Relaxed structures: Pt3AuSb8

Films of Pt3AuSb8 with (0001) faces were cut to different thicknesses. Each has the bulk's composition, and bare surfaces. Indices refer to the conventional cell of the ordered crystal (R-3). On the cubic axes of the simpler crystal in which Pt and Au aren't told apart, (0001) is of the type {111}. The in-plane lattice was held at the bulk's, and all atoms relaxed.

The (0001) surface of Pt3AuSb8 (R-3), 3.8 Å film, relaxed in r2SCAN:
12
Lattice="9.2757 0 0 -4.6378 8.033 0 0 0 15.8724" pbc="T T F"
Sb 0 0 6.999
Sb -2.224 4.071 7.031
Sb 2.224 4.071 7.031
Sb 0 7.924 7.031
Pt 0 2.678 7.936
Au 4.638 2.678 7.936
Pt -2.319 6.694 7.936
Pt 2.319 6.694 7.936
Sb 2.224 1.284 8.841
Sb 7.051 1.284 8.841
Sb 4.638 5.464 8.841
Sb 0 5.355 8.873

The (0001) surface of Pt3AuSb8 (R-3), 3.8 Å film, relaxed in PBEsol:
12
Lattice="9.2067 0 0 -4.6033 7.9732 0 0 0 15.8724" pbc="T T F"
Sb 0 0 7.001
Sb -2.216 4.036 7.036
Sb 2.216 4.036 7.036
Sb 0 7.875 7.036
Pt 0 2.658 7.936
Au 4.603 2.658 7.936
Pt -2.302 6.644 7.936
Pt 2.302 6.644 7.936
Sb 2.216 1.28 8.837
Sb 6.99 1.28 8.837
Sb 4.603 5.414 8.837
Sb 0 5.315 8.872

The (0001) surface of Pt3AuSb8 (R-3), 7.5 Å film, relaxed in r2SCAN:
24
Lattice="9.2757 0 0 -4.6378 8.033 0 0 0 19.6399" pbc="T T F"
Sb 2.909 0.848 6.586
Sb 7.087 2.095 6.586
Sb 3.918 5.09 6.586
Sb 0 0 7.081
Au 4.638 2.678 7.915
Pt -0.104 2.68 8.072
Pt 2.369 6.602 8.072
Pt -2.265 6.783 8.072
Sb 0 5.355 8.34
Sb 5.878 0.626 9.261
Sb 2.241 2.63 9.261
Sb 5.795 4.778 9.261
Sb 2.397 0.048 10.379
Sb 8.036 2.052 10.379
Sb 3.481 5.933 10.379
Sb 0 5.355 11.3
Pt 2.265 3.927 11.568
Pt -2.369 4.108 11.568
Pt 0.104 8.031 11.568
Au 0 0 11.724
Sb 4.638 2.678 12.559
Sb 6.827 0.582 13.054
Sb 1.729 1.83 13.054
Sb 5.358 5.621 13.054

The (0001) surface of Pt3AuSb8 (R-3), 7.5 Å film, relaxed in PBEsol:
24
Lattice="9.2067 0 0 -4.6033 7.9732 0 0 0 19.6399" pbc="T T F"
Sb 2.826 0.939 6.656
Sb 6.981 1.978 6.656
Sb 4.004 5.057 6.656
Sb 0 0 7.032
Pt -0.058 2.635 8.02
Au 4.603 2.658 7.974
Pt 2.35 6.606 8.02
Pt -2.292 6.706 8.02
Sb 0 5.315 8.336
Sb 5.802 0.601 9.319
Sb 2.223 2.648 9.319
Sb 5.785 4.724 9.319
Sb 2.38 0.01 10.321
Sb 8.008 2.056 10.321
Sb 3.422 5.907 10.321
Sb 0 5.315 11.303
Pt 4.661 0.022 11.62
Pt 2.292 3.925 11.62
Pt 6.857 4.025 11.62
Au 0 0 11.666
Sb 4.603 2.658 12.608
Sb 6.829 0.68 12.983
Sb 1.778 1.719 12.983
Sb 5.203 5.574 12.983

The (0001) surface of Pt3AuSb8 (R-3), 11.3 Å film, relaxed in r2SCAN:
36
Lattice="9.2757 0 0 -4.6378 8.033 0 0 0 23.4074" pbc="T T F"
Sb 2.833 1.008 6.72
Sb 6.986 1.949 6.72
Sb 4.095 5.076 6.72
Sb 0 0 7.105
Pt -0.085 2.632 8.033
Pt 2.401 6.643 8.033
Pt -2.316 6.79 8.033
Au 4.638 2.678 8.058
Sb 0 5.355 8.132
Sb 5.827 0.559 9.341
Sb 2.209 2.707 9.341
Sb 5.878 4.767 9.341
Sb 2.364 0.059 10.29
Sb 8.042 2.018 10.29
Sb 3.507 5.956 10.29
Sb 0 5.355 11.06
Au 0 0 11.704
Pt 4.638 0 11.704
Pt -2.319 4.016 11.704
Pt 2.319 4.016 11.704
Sb 4.638 2.678 12.347
Sb 1.131 2.077 13.118
Sb -3.405 6.015 13.118
Sb 2.274 7.974 13.118
Sb -1.24 3.266 14.067
Sb 2.429 5.326 14.067
Sb -1.189 7.474 14.067
Sb 4.638 2.678 15.275
Au 0 5.355 15.35
Pt 6.954 1.242 15.374
Pt 2.237 1.39 15.374
Pt 4.723 5.401 15.374
Sb 0 0 16.302
Sb 0.543 2.957 16.687
Sb -2.348 6.084 16.687
Sb 1.805 7.025 16.687

The (0001) surface of Pt3AuSb8 (R-3), 11.3 Å film, relaxed in PBEsol:
36
Lattice="9.2067 0 0 -4.6033 7.9732 0 0 0 23.4074" pbc="T T F"
Sb 2.806 1.022 6.751
Sb 6.919 1.919 6.751
Sb 4.085 5.033 6.751
Sb 0 0 7.162
Pt -0.073 2.612 8.027
Pt 2.377 6.604 8.027
Pt -2.304 6.73 8.027
Au 4.603 2.658 8.082
Sb 0 5.315 8.14
Sb 5.763 0.541 9.361
Sb 2.19 2.711 9.361
Sb 5.857 4.721 9.361
Sb 2.342 0.05 10.291
Sb 7.992 2.003 10.291
Sb 3.476 5.92 10.291
Sb 0 5.315 11.063
Au 0 0 11.704
Pt 4.603 0 11.704
Pt -2.302 3.987 11.704
Pt 2.302 3.987 11.704
Sb 4.603 2.658 12.344
Sb 1.127 2.053 13.116
Sb -3.389 5.97 13.116
Sb 2.262 7.923 13.116
Sb -1.253 3.252 14.047
Sb 2.413 5.262 14.047
Sb -1.16 7.432 14.047
Sb 4.603 2.658 15.267
Au 0 5.315 15.326
Pt 6.908 1.243 15.38
Pt 2.226 1.369 15.38
Pt 4.676 5.361 15.38
Sb 0 0 16.245
Sb 0.518 2.941 16.656
Sb -2.316 6.054 16.656
Sb 1.798 6.951 16.656
